Relaxed crystal structures

Y2PtSe (Cmcm), relaxed in r2SCAN:
{"group": "Cmcm", "cell": {"a": 3.882, "b": 22.58, "c": 4.263}, "sites": [["Y", "4c", 0, 0.0615, 0.25], ["Y", "4c", 0, 0.3246, 0.25], ["Pt", "4c", 0, 0.4529, 0.25], ["Se", "4c", 0, 0.1931, 0.25]]}
